Relaxed structures from a DFT study of interstitial H in amorphous InGaZnO4 (cooled at 3 K/ps)

They can include metastable forms and reference structures, such as a clean host or a free molecule. Learned potentials proposed many of the starting structures, and made any amorphous part.

A periodic cell (Ga24HIn24O96Zn24, net moment 1 μB), relaxed in r2SCAN:
169
Lattice="12.7568 0 0 0 12.7568 0 0 0 12.7568" pbc="T T T"
Zn 2.531 10.691 0.099
O 9.59 1.149 0.239
O 12.365 8.278 0.178
O 4.877 3.954 0.396
O 2.494 8.64 0.41
Ga 8.557 9.032 0.449
O 4.771 10.385 0.364
O 9.837 10.494 0.435
O 5.178 7.381 0.523
O 1.649 5.406 0.641
O 9.513 7.452 0.693
O 5.141 0.769 0.774
Zn 12.542 4.718 0.947
Ga 4.214 8.772 1.103
Zn 5.232 5.653 1.245
In 11.863 10.164 1.19
O 11.747 2.991 1.333
Ga 8.385 4.375 1.341
In 6.217 11.675 1.313
Zn 5.735 2.55 1.446
O 2.524 2.378 1.488
In 1.135 7.414 1.502
Zn 12.457 1.023 1.631
O 2.398 11.809 1.75
O 7.099 5.572 1.793
O 7.657 9.713 1.937
Zn 8.915 1.275 2.019
O 7.599 2.776 1.963
Zn 2.547 4.299 2.038
O 12.189 6.172 2.208
O 11.438 12.084 2.219
O 7.854 12.47 2.441
In 3.563 0.763 2.491
O 9.712 4.805 2.543
O 0.538 9.274 2.604
In 10.253 6.922 2.717
In 9.32 10.981 2.664
O 10.622 9.252 2.807
O 4.141 5.285 2.9
O 3.794 9.022 2.932
O 5.038 12.068 3.083
O 4.913 2.344 3.215
In 11.081 3.314 3.325
O 2.036 6.848 3.312
In 1.952 10.603 3.36
O 12.541 1.431 3.549
O 1.309 3.901 3.553
Ga 7.08 6.093 3.565
Ga 3.869 7.18 3.683
O 5.778 7.387 3.735
Zn 7.264 8.809 3.742
O 9.556 1.973 3.784
O 8.491 7.26 3.788
Zn 7.711 2.833 3.993
Ga 4.764 3.942 4.036
Ga 12.025 9.286 4.068
Zn 4.776 10.346 4.063
Zn 6.688 12.463 4.099
Ga 11.706 12.492 4.141
In 0.497 5.735 4.277
O 2.522 0.915 4.43
Ga 1.245 2.297 4.448
O 6.587 4.436 4.42
O 11.934 7.395 4.526
O 6.636 10.49 4.528
O 0.11 11.028 4.52
O 9.909 11.784 4.513
O 11.637 4.481 4.902
O 7.303 1.235 5.075
O 3.111 10.675 5.102
O 3.607 3.998 5.468
O 3.645 7.196 5.53
In 9.327 0.848 5.731
H 4.461 1.689 5.717
O 11.13 9.463 5.734
O 11.406 0.623 5.831
Zn 10.306 4.769 6.211
Ga 11.188 7.678 6.191
In 2.977 12.514 6.227
O 0.893 2.513 6.275
O 8.736 3.495 6.32
Ga 3.085 5.602 6.261
O 8.252 9.193 6.298
Zn 9.634 10.614 6.28
Zn 6.978 4.461 6.45
O 9.746 6.598 6.356
O 1.252 5.694 6.461
O 5.193 12.231 6.527
Zn 6.085 1.25 6.558
O 6.945 6.343 6.557
O 1.07 8.877 6.606
In 6.643 10.496 6.692
Zn 5.302 7.216 6.842
O 5.163 9.089 6.837
In 3.107 9.178 6.774
O 8.255 12.008 6.806
In 12.675 10.548 6.896
Ga 12.713 1.078 7.017
Zn 3.806 2.769 7.007
Ga 8.267 7.502 6.964
O 1.025 12.325 6.988
O 5.853 3.099 7.255
Zn 0.701 4.037 7.527
O 4.358 5.651 7.598
O 10.875 11.095 7.822
O 11.732 7.595 7.921
O 3.4 1.082 7.994
O 9.771 1.353 8.014
Ga 9.282 3.144 8.074
O 10.778 4.197 8.111
O 3.193 10.995 8.106
In 0.933 7.161 8.21
O 2.599 3.65 8.351
O 2.877 7.815 8.384
O 6.513 0.952 8.605
In 4.872 12.26 8.672
O 12.604 1.657 8.752
O 8.448 7.818 8.784
In 8.267 12.469 8.839
O 6.675 10.854 8.972
Ga 6.384 2.741 9.074
Ga 3.782 4.901 9.125
Zn 10.295 7.544 9.144
O 0.336 5.128 9.161
O 8.008 3.607 9.319
O 0.262 10.316 9.278
Ga 1.966 11.103 9.447
Ga 10.913 1.305 9.626
In 2.043 1.922 9.562
Ga 11.061 10.632 9.582
Zn 8.026 9.383 9.724
O 5.01 3.729 9.802
Ga 11.432 4.598 9.88
O 9.227 10.9 10.035
O 10.088 5.951 10.311
O 1.599 12.702 10.251
O 9.038 0.873 10.417
In 3.266 7.992 10.424
O 1.167 7.37 10.473
O 5.202 8.571 10.529
O 11.067 8.869 10.511
O 10.944 2.914 10.588
O 11.376 12.397 10.601
Zn 8.434 5.021 10.717
O 3.397 5.811 10.65
O 4.776 12.171 10.721
O 2.48 10.012 10.886
In 0.415 9.152 11.149
O 1.333 3.235 11.158
In 1.385 5.327 11.215
In 5.858 10.419 11.209
O 3.408 1.76 11.324
O 6.364 2.246 11.309
O 6.701 5.516 11.33
Ga 5.587 4.063 11.513
Ga 0.251 12.5 11.475
Zn 6.259 7.349 11.632
Ga 4.993 0.953 11.704
Zn 8.256 2.115 11.702
O 7.586 8.877 11.653
O 12.048 5.274 11.836
In 9.276 12.077 11.889
In 10.924 7.058 11.987
O 7.203 11.745 12.212
O 8.918 3.903 12.386
O 0.366 10.906 12.412
Ga 2.047 2.195 12.509
Zn 10.701 2.823 12.488
O 0.556 1.029 12.702

A periodic cell (Ga24HIn24O96Zn24, net moment 1 μB), relaxed in HSE06:
169
Lattice="12.7568 0 0 0 12.7568 0 0 0 12.7568" pbc="T T T"
Zn 2.492 10.656 0.099
O 9.574 1.151 0.241
O 12.372 8.274 0.169
O 4.899 3.94 0.408
Ga 8.566 9.054 0.446
O 4.79 10.385 0.388
O 9.852 10.504 0.435
O 5.16 7.386 0.539
O 2.494 8.647 0.45
O 1.642 5.405 0.647
O 9.519 7.474 0.68
O 5.184 0.77 0.757
Zn 12.531 4.735 0.951
Ga 4.214 8.781 1.123
Zn 5.214 5.656 1.248
In 11.872 10.155 1.185
Ga 8.353 4.371 1.335
In 6.271 11.638 1.315
O 11.748 2.99 1.364
O 2.531 2.353 1.469
Zn 5.725 2.554 1.511
In 1.129 7.406 1.499
Zn 12.469 1.02 1.649
O 7.081 5.574 1.787
O 2.376 11.774 1.772
O 7.675 9.737 1.94
Zn 8.899 1.29 2.026
O 7.584 2.79 2.021
Zn 2.554 4.291 2.031
O 12.172 6.181 2.225
O 11.445 12.073 2.232
In 3.589 0.685 2.272
O 7.876 12.463 2.445
O 9.679 4.834 2.523
O 0.525 9.257 2.598
In 10.234 6.946 2.688
In 9.355 10.995 2.658
O 10.623 9.251 2.804
O 4.139 5.275 2.913
O 3.788 9.037 2.957
O 5.042 12.083 3.045
O 4.808 2.316 3.27
In 11.032 3.388 3.298
O 2.04 6.861 3.306
In 1.967 10.52 3.364
Ga 7.073 6.108 3.547
O 12.686 1.339 3.569
O 1.327 3.941 3.561
Ga 3.869 7.18 3.696
O 5.772 7.394 3.72
Zn 7.258 8.824 3.744
O 9.604 1.979 3.781
O 8.484 7.266 3.77
Ga 4.785 3.958 4.05
Zn 7.785 2.876 4.061
Ga 12.017 9.279 4.067
Zn 4.764 10.388 4.074
Zn 6.694 12.468 4.083
Ga 11.749 12.464 4.147
In 0.496 5.765 4.275
O 6.59 4.455 4.426
H 3.52 1.687 4.476
Ga 1.174 2.39 4.489
O 11.955 7.407 4.546
O 6.62 10.508 4.542
O 0.132 10.993 4.519
O 9.933 11.767 4.518
O 2.714 1.136 4.552
O 11.647 4.481 4.886
O 7.346 1.232 5.056
O 3.104 10.712 5.117
O 3.64 3.926 5.495
O 3.654 7.145 5.537
In 9.363 0.803 5.705
O 11.14 9.462 5.742
O 11.424 0.618 5.817
Zn 10.316 4.785 6.213
Ga 11.193 7.683 6.199
O 0.847 2.532 6.295
O 8.728 3.527 6.306
Ga 3.09 5.549 6.253
O 9.745 6.614 6.348
O 8.231 9.195 6.294
Zn 9.627 10.597 6.287
In 3.009 12.458 6.359
Zn 6.959 4.466 6.474
O 1.265 5.679 6.462
O 5.208 12.276 6.548
Zn 6.302 1.164 6.645
O 6.934 6.344 6.63
O 1.091 8.892 6.646
In 6.631 10.49 6.7
O 5.152 9.083 6.831
In 3.114 9.166 6.79
O 8.243 12.026 6.815
Zn 5.276 7.198 6.887
In 12.678 10.546 6.899
O 1.021 12.332 6.944
Ga 12.7 1.077 7.029
Ga 8.267 7.507 6.971
Zn 3.877 2.845 7.146
O 5.871 3.012 7.233
Zn 0.695 4.051 7.561
O 4.345 5.593 7.606
O 10.882 11.083 7.822
O 11.753 7.572 7.915
O 3.44 1.1 7.991
O 9.781 1.356 8.009
Ga 9.285 3.139 8.049
O 10.78 4.189 8.105
O 3.206 11.004 8.129
In 0.947 7.153 8.209
O 2.565 3.661 8.421
O 2.896 7.785 8.38
O 6.552 0.941 8.68
In 4.909 12.269 8.697
O 12.609 1.636 8.764
O 8.482 7.846 8.775
In 8.296 12.448 8.85
O 6.68 10.854 8.964
Ga 6.391 2.742 9.085
Zn 10.318 7.538 9.146
Ga 3.763 4.91 9.164
O 0.316 5.146 9.184
O 8.01 3.613 9.291
O 0.268 10.33 9.283
Ga 1.973 11.094 9.472
Ga 10.913 1.312 9.632
In 2.043 1.911 9.57
Ga 11.07 10.641 9.585
Zn 8.024 9.383 9.741
O 5.02 3.74 9.803
Ga 11.418 4.598 9.88
O 9.237 10.902 10.043
O 10.089 5.948 10.319
O 1.604 12.697 10.257
O 9.058 0.864 10.414
In 3.269 7.988 10.413
O 1.178 7.377 10.465
O 5.191 8.579 10.547
O 11.077 8.872 10.508
O 10.948 2.917 10.597
O 11.381 12.397 10.6
Zn 8.429 5.015 10.711
O 3.382 5.821 10.676
O 4.793 12.169 10.734
O 2.476 9.987 10.886
In 0.405 9.143 11.136
O 1.339 3.244 11.157
In 1.366 5.334 11.22
In 5.851 10.415 11.232
O 3.402 1.745 11.332
O 6.365 2.252 11.3
O 6.697 5.518 11.332
Ga 5.599 4.06 11.521
Ga 0.25 12.494 11.475
Ga 5.002 0.963 11.69
Zn 8.258 2.102 11.69
Zn 6.249 7.355 11.654
O 7.577 8.886 11.666
O 12.041 5.287 11.852
In 9.284 12.079 11.891
In 10.924 7.065 11.984
O 7.22 11.73 12.213
O 8.899 3.889 12.394
O 0.369 10.897 12.405
Ga 2.027 2.197 12.493
Zn 10.692 2.817 12.503
O 0.551 1.022 12.702

A periodic cell (Ga24HIn24O96Zn24, charge -1), relaxed in r2SCAN:
169
Lattice="12.7568 0 0 0 12.7568 0 0 0 12.7568" pbc="T T T"
Zn 2.578 10.664 0.105
O 12.407 8.278 0.216
O 4.834 3.998 0.36
O 2.531 8.623 0.41
Ga 8.566 9.029 0.449
O 4.817 10.365 0.358
O 10.083 0.994 0.451
O 5.238 7.381 0.501
O 9.86 10.459 0.452
O 1.653 5.458 0.641
O 9.523 7.444 0.685
O 5.155 0.763 0.777
Zn 12.556 4.771 0.95
Ga 4.258 8.755 1.097
Zn 5.234 5.665 1.23
In 11.885 10.135 1.226
O 11.702 3.101 1.31
Ga 8.394 4.349 1.296
In 6.222 11.672 1.317
Zn 5.725 2.585 1.357
Zn 12.014 0.992 1.484
O 2.565 2.431 1.485
In 1.175 7.477 1.571
O 2.463 11.829 1.664
O 7.618 2.718 1.839
O 7.097 5.523 1.773
Zn 8.938 1.24 1.976
Zn 2.536 4.34 2.038
O 7.678 9.674 1.96
O 12.199 6.214 2.224
O 11.393 11.972 2.297
In 3.599 0.791 2.424
O 7.88 12.443 2.428
O 9.679 4.827 2.519
In 10.267 6.938 2.715
O 0.618 9.408 2.684
In 9.333 10.934 2.697
O 10.657 9.21 2.84
O 4.159 5.295 2.874
O 3.933 8.919 2.913
O 5.045 12.068 3.079
O 4.966 2.364 3.167
In 11.019 3.332 3.311
O 2.048 6.794 3.333
O 12.341 1.452 3.469
O 1.25 3.867 3.5
Ga 7.143 6.039 3.546
In 1.79 11.074 3.45
Ga 3.902 7.164 3.682
Zn 7.216 8.762 3.74
O 9.479 1.996 3.777
O 8.513 7.245 3.789
O 5.832 7.288 3.833
Zn 7.577 2.722 3.862
Ga 4.771 3.948 4.014
Zn 4.711 10.343 4.024
Ga 12.075 9.288 4.101
Zn 6.714 12.381 4.099
O 2.245 0.659 4.152
Ga 11.592 12.543 4.176
Ga 1.141 2.205 4.287
In 0.483 5.702 4.283
O 6.624 4.389 4.396
O 6.601 10.44 4.541
O 11.978 7.401 4.559
O 0.01 11.111 4.611
O 9.831 11.816 4.554
O 11.586 4.489 4.899
O 7.249 1.196 5.044
O 3.089 10.747 5.092
O 3.611 4.039 5.414
O 3.64 7.226 5.522
H 4.119 1.476 5.736
O 11.123 9.468 5.743
In 9.268 0.926 5.76
O 11.356 0.688 5.869
O 0.94 2.48 6.149
Ga 3.086 5.615 6.216
Ga 11.178 7.684 6.194
In 3.059 12.634 6.205
Zn 10.295 4.744 6.254
Zn 9.644 10.651 6.315
O 8.757 3.384 6.403
Zn 7.005 4.405 6.404
O 1.251 5.68 6.444
O 9.746 6.587 6.371
O 8.273 9.201 6.38
Zn 6.059 1.18 6.543
O 6.977 6.284 6.639
O 1.079 8.901 6.6
O 5.244 12.151 6.617
In 6.647 10.487 6.721
Zn 5.327 7.196 6.774
In 3.121 9.214 6.764
Zn 3.781 2.715 6.934
O 5.177 9.064 6.864
In 12.703 10.576 6.904
O 8.27 12.049 6.865
Ga 0.005 1.093 6.968
Ga 8.273 7.489 7.008
O 1.086 12.354 6.963
O 5.846 3.052 7.185
Zn 0.748 4 7.496
O 4.354 5.652 7.558
O 10.909 11.112 7.836
O 11.741 7.603 7.92
O 9.803 1.333 8.147
O 3.201 10.961 8.143
O 3.45 1.052 8.165
Ga 9.297 3.115 8.166
O 10.741 4.225 8.154
In 0.94 7.156 8.189
O 2.583 3.632 8.307
O 2.874 7.812 8.362
O 6.531 0.951 8.666
O 12.681 1.728 8.695
In 4.869 12.248 8.721
O 8.466 7.801 8.832
In 8.286 12.487 8.915
Ga 6.313 2.747 8.986
O 6.724 10.845 9.046
Ga 3.746 4.903 9.063
O 0.353 5.131 9.138
Zn 10.326 7.568 9.157
O 0.274 10.321 9.297
O 7.987 3.526 9.419
Ga 1.977 11.116 9.468
Ga 11.046 1.319 9.616
In 2.101 1.917 9.592
Ga 11.101 10.663 9.6
O 4.972 3.729 9.75
Zn 8.086 9.407 9.732
Ga 11.465 4.623 9.896
O 9.285 10.926 10.085
O 10.099 5.97 10.319
O 1.592 12.701 10.285
In 3.279 8 10.391
O 1.185 7.375 10.47
O 5.205 8.586 10.519
O 11.096 8.865 10.537
O 9.026 0.869 10.562
O 10.956 2.921 10.571
O 3.416 5.8 10.616
O 11.425 12.444 10.575
Zn 8.417 5.153 10.687
O 4.794 12.156 10.772
O 2.485 10.013 10.907
O 1.323 3.246 11.166
In 1.411 5.341 11.223
In 0.444 9.153 11.172
In 5.911 10.418 11.215
Zn 8.201 2.37 11.314
O 6.671 5.519 11.274
O 3.368 1.752 11.39
O 6.282 2.287 11.354
Ga 5.514 4.089 11.465
Ga 0.27 12.508 11.525
Zn 6.263 7.359 11.595
O 7.61 8.864 11.646
Ga 4.965 0.959 11.714
O 12.067 5.303 11.81
In 10.955 7.086 11.995
In 9.325 12.113 11.981
O 8.921 3.901 12.329
O 7.262 11.716 12.258
O 0.334 10.902 12.424
Zn 10.676 2.81 12.465
Ga 1.981 2.204 12.55
O 0.495 1.047 12.753

A periodic cell (Ga24HIn24O96Zn24, charge -1), relaxed in HSE06:
169
Lattice="12.7568 0 0 0 12.7568 0 0 0 12.7568" pbc="T T T"
Zn 2.556 10.653 0.133
O 12.416 8.285 0.215
O 4.86 4 0.344
O 2.528 8.636 0.446
Ga 8.577 9.038 0.442
O 4.832 10.363 0.371
O 9.87 10.464 0.443
O 10.072 0.984 0.453
O 5.223 7.376 0.502
O 1.637 5.468 0.642
O 9.54 7.454 0.657
O 5.148 0.769 0.767
Zn 12.535 4.791 0.95
Ga 4.262 8.756 1.101
Zn 5.236 5.662 1.233
In 11.889 10.133 1.226
O 11.692 3.109 1.315
Ga 8.388 4.33 1.292
In 6.21 11.696 1.309
Zn 5.714 2.585 1.365
Zn 12.007 0.996 1.483
O 2.574 2.433 1.472
In 1.172 7.484 1.579
O 2.467 11.829 1.69
O 7.1 5.509 1.77
O 7.612 2.711 1.852
Zn 8.926 1.231 1.982
Zn 2.522 4.345 2.04
O 7.718 9.657 1.972
O 12.185 6.235 2.229
O 11.389 11.964 2.294
In 3.592 0.798 2.43
O 7.882 12.42 2.419
O 9.683 4.822 2.49
In 10.249 6.936 2.676
O 0.619 9.425 2.686
In 9.345 10.927 2.684
O 10.665 9.204 2.828
O 4.158 5.291 2.874
O 3.959 8.905 2.917
O 5.05 12.08 3.067
O 4.951 2.369 3.169
In 11.005 3.335 3.305
O 2.047 6.784 3.324
O 12.325 1.452 3.469
O 1.243 3.871 3.504
Ga 7.146 6.03 3.535
In 1.773 11.1 3.466
Ga 3.905 7.16 3.684
Zn 7.207 8.751 3.727
O 9.482 1.995 3.78
O 8.521 7.224 3.772
O 5.84 7.271 3.83
Zn 7.58 2.72 3.878
Ga 4.771 3.951 4.015
Zn 4.697 10.358 4.016
O 2.232 0.671 4.136
Ga 12.075 9.282 4.091
Zn 6.723 12.362 4.091
Ga 11.584 12.541 4.169
Ga 1.127 2.207 4.282
In 0.476 5.704 4.277
O 6.623 4.389 4.399
O 6.584 10.43 4.549
O 9.826 11.809 4.54
O 12.02 7.413 4.578
O 0 11.116 4.605
O 11.569 4.504 4.875
O 7.26 1.177 5.048
O 3.081 10.769 5.092
O 3.626 4.044 5.421
O 3.644 7.221 5.518
In 9.27 0.893 5.745
H 4.085 1.45 5.725
O 11.129 9.468 5.733
O 11.346 0.678 5.867
O 0.913 2.486 6.136
Ga 3.086 5.617 6.212
Ga 11.191 7.689 6.19
In 3.061 12.639 6.215
Zn 10.292 4.753 6.253
Zn 9.642 10.634 6.319
O 8.751 3.405 6.411
Zn 6.998 4.415 6.413
O 1.256 5.681 6.444
O 9.754 6.604 6.37
O 8.258 9.203 6.386
Zn 6.096 1.159 6.567
O 1.092 8.933 6.623
O 5.248 12.143 6.636
O 6.973 6.294 6.68
In 6.639 10.48 6.722
Zn 5.314 7.199 6.792
In 3.12 9.234 6.778
Zn 3.79 2.716 6.942
O 5.163 9.071 6.88
In 12.706 10.588 6.888
O 8.277 12.048 6.875
O 1.084 12.362 6.938
Ga 0.001 1.095 6.956
Ga 8.279 7.493 7.014
O 5.846 3.038 7.188
Zn 0.76 4.005 7.497
O 4.328 5.658 7.568
O 10.926 11.087 7.83
O 11.759 7.59 7.909
O 3.456 1.046 8.177
O 9.806 1.334 8.16
Ga 9.299 3.11 8.159
O 10.741 4.218 8.154
In 0.945 7.153 8.192
O 3.197 10.969 8.16
O 2.582 3.618 8.318
O 2.863 7.824 8.359
O 6.537 0.947 8.666
O 12.691 1.719 8.685
In 4.869 12.247 8.725
O 8.497 7.823 8.826
In 8.285 12.48 8.919
Ga 6.309 2.742 8.988
Ga 3.736 4.894 9.068
O 0.352 5.137 9.143
O 6.732 10.845 9.053
Zn 10.348 7.561 9.154
O 0.272 10.334 9.323
O 7.987 3.516 9.412
Ga 1.978 11.112 9.486
Ga 11.062 1.325 9.606
In 2.103 1.909 9.594
Ga 11.113 10.673 9.599
O 4.984 3.746 9.747
Zn 8.09 9.412 9.742
Ga 11.466 4.621 9.892
O 9.303 10.929 10.085
O 10.11 5.967 10.322
O 1.589 12.701 10.288
In 3.275 8.001 10.372
O 1.188 7.383 10.471
O 5.188 8.596 10.539
O 11.11 8.857 10.539
O 9.011 0.847 10.566
O 10.965 2.918 10.57
O 3.39 5.81 10.6
O 11.432 12.458 10.566
Zn 8.428 5.14 10.684
O 4.818 12.159 10.767
O 2.479 10.001 10.915
O 1.342 3.254 11.164
In 1.405 5.347 11.228
In 0.448 9.155 11.174
In 5.907 10.417 11.227
O 6.271 2.283 11.328
Zn 8.191 2.358 11.292
O 6.682 5.528 11.264
O 3.355 1.734 11.385
Ga 5.54 4.094 11.456
Ga 0.267 12.507 11.524
Zn 6.256 7.365 11.604
Ga 4.956 0.963 11.707
O 7.604 8.873 11.653
O 12.069 5.319 11.809
In 10.972 7.1 11.979
In 9.315 12.109 11.981
O 8.907 3.878 12.327
O 7.266 11.695 12.272
O 0.333 10.904 12.427
Ga 1.978 2.202 12.545
Zn 10.667 2.798 12.467
O 0.494 1.046 12.75

A periodic cell (Ga24HIn24O96Zn24, charge +1), relaxed in r2SCAN:
169
Lattice="12.7568 0 0 0 12.7568 0 0 0 12.7568" pbc="T T T"
Zn 2.576 10.68 0.101
O 9.643 1.13 0.219
O 12.401 8.249 0.166
O 4.836 4.02 0.283
O 4.807 10.374 0.348
O 2.518 8.646 0.427
O 9.881 10.491 0.433
O 5.19 7.351 0.475
Ga 8.598 9.041 0.482
O 1.688 5.395 0.625
O 5.163 0.758 0.729
O 9.532 7.441 0.689
Zn 12.572 4.694 0.939
Ga 4.252 8.755 1.074
Zn 5.273 5.639 1.25
In 11.903 10.139 1.178
Zn 5.715 2.591 1.271
O 11.77 2.968 1.314
Ga 8.405 4.379 1.291
In 6.247 11.674 1.309
O 2.596 2.364 1.498
In 1.16 7.398 1.488
Zn 12.442 0.984 1.595
O 7.594 2.762 1.822
O 7.128 5.587 1.777
O 2.444 11.801 1.752
Zn 8.929 1.254 1.97
Zn 2.584 4.292 2.023
O 7.721 9.684 1.993
O 12.222 6.144 2.202
O 11.467 12.048 2.212
O 7.873 12.469 2.444
In 3.636 0.75 2.486
O 9.726 4.796 2.504
O 0.577 9.25 2.602
In 10.3 6.907 2.687
In 9.362 10.991 2.658
O 10.658 9.229 2.803
O 4.202 5.266 2.903
O 3.902 8.925 2.916
O 5.046 2.342 3.134
O 5.062 12.027 3.072
In 11.061 3.293 3.289
O 2.058 6.786 3.275
In 1.976 10.599 3.348
O 12.565 1.39 3.513
O 1.332 3.869 3.508
Ga 7.146 6.071 3.551
Ga 3.876 7.122 3.645
O 9.525 1.965 3.729
Zn 7.583 2.724 3.816
O 8.562 7.213 3.8
Zn 7.467 8.828 3.93
Ga 4.817 3.892 4.024
O 5.835 7.306 3.992
Ga 12.058 9.26 4.058
Zn 4.834 10.274 4.056
Zn 6.689 12.464 4.106
Ga 11.744 12.466 4.143
In 0.522 5.689 4.256
O 2.618 0.936 4.45
Ga 1.263 2.247 4.36
O 6.65 4.404 4.4
O 11.991 7.365 4.528
O 6.685 10.514 4.519
O 0.146 11.002 4.518
O 9.953 11.784 4.512
O 11.692 4.407 4.878
O 7.287 1.257 5.07
O 3.146 10.584 5.073
O 3.589 3.864 5.397
O 3.615 7.099 5.495
In 9.352 0.901 5.695
O 11.184 9.427 5.738
O 11.445 0.666 5.802
O 8.276 9.148 6.147
O 1.011 2.459 6.248
Zn 10.406 4.742 6.206
Ga 3.089 5.494 6.228
Zn 5.498 7.196 6.164
Ga 11.254 7.64 6.195
In 3.015 12.397 6.189
O 8.933 3.373 6.337
Zn 9.69 10.61 6.256
Zn 7.31 4.441 6.351
O 9.816 6.553 6.394
O 1.255 5.595 6.465
O 5.216 12.302 6.471
Zn 6.135 1.307 6.592
O 7.059 6.282 6.609
O 5.245 9.042 6.625
O 1.173 8.818 6.684
In 6.691 10.51 6.672
Zn 3.031 2.604 6.763
In 3.211 9.067 6.807
O 8.321 12.009 6.776
In 12.735 10.469 6.922
Ga 0.006 1.018 7.005
Ga 8.338 7.506 6.96
O 1.059 12.262 6.968
O 6.019 3.204 7.218
H 5.292 3.884 7.231
O 4.456 5.373 7.441
Zn 0.472 4.02 7.6
O 10.931 11.047 7.819
O 3.378 1.067 7.894
O 11.808 7.581 7.923
O 9.873 1.31 8.034
Ga 9.434 3.105 8.121
O 10.979 4.141 8.093
O 3.273 10.929 8.085
In 1.001 7.103 8.207
O 2.428 3.626 8.388
O 3.006 7.588 8.357
O 6.579 0.988 8.53
In 4.913 12.296 8.612
O 12.671 1.652 8.725
O 8.55 7.906 8.739
In 8.339 12.476 8.81
O 6.724 10.872 8.905
Ga 3.763 4.786 8.98
Zn 10.365 7.53 9.137
O 0.355 5.192 9.244
Ga 6.499 2.67 9.313
O 8.111 3.605 9.295
O 0.331 10.268 9.281
Ga 2.04 11.061 9.432
Ga 10.985 1.266 9.644
In 2.059 1.883 9.594
Ga 11.122 10.601 9.584
O 5.013 3.66 9.743
Zn 8.057 9.409 9.726
Ga 11.465 4.618 9.959
O 9.285 10.895 10.023
O 1.644 12.654 10.23
O 10.082 5.938 10.298
O 9.096 0.859 10.413
In 3.392 7.967 10.373
O 1.363 7.327 10.52
O 5.292 8.597 10.494
O 11.15 8.836 10.511
O 11.002 2.897 10.575
O 3.602 5.643 10.65
O 11.445 12.366 10.595
Zn 8.397 5 10.71
O 4.787 12.165 10.652
O 2.56 9.968 10.861
O 6.44 2.085 11.183
O 1.354 3.221 11.203
In 1.437 5.297 11.229
O 6.661 5.603 11.231
In 0.511 9.099 11.153
In 5.879 10.453 11.193
O 3.417 1.727 11.316
Ga 5.155 4.561 11.353
Ga 0.316 12.452 11.475
Zn 6.373 7.427 11.647
Ga 5.031 0.946 11.651
Zn 8.266 2.079 11.738
O 7.655 8.919 11.663
O 12.064 5.281 11.841
In 9.309 12.056 11.871
In 10.928 7.063 11.974
O 7.235 11.735 12.21
O 8.944 3.905 12.344
O 0.436 10.862 12.409
Ga 2.086 2.164 12.531
Zn 10.72 2.816 12.468
O 0.606 0.987 12.701
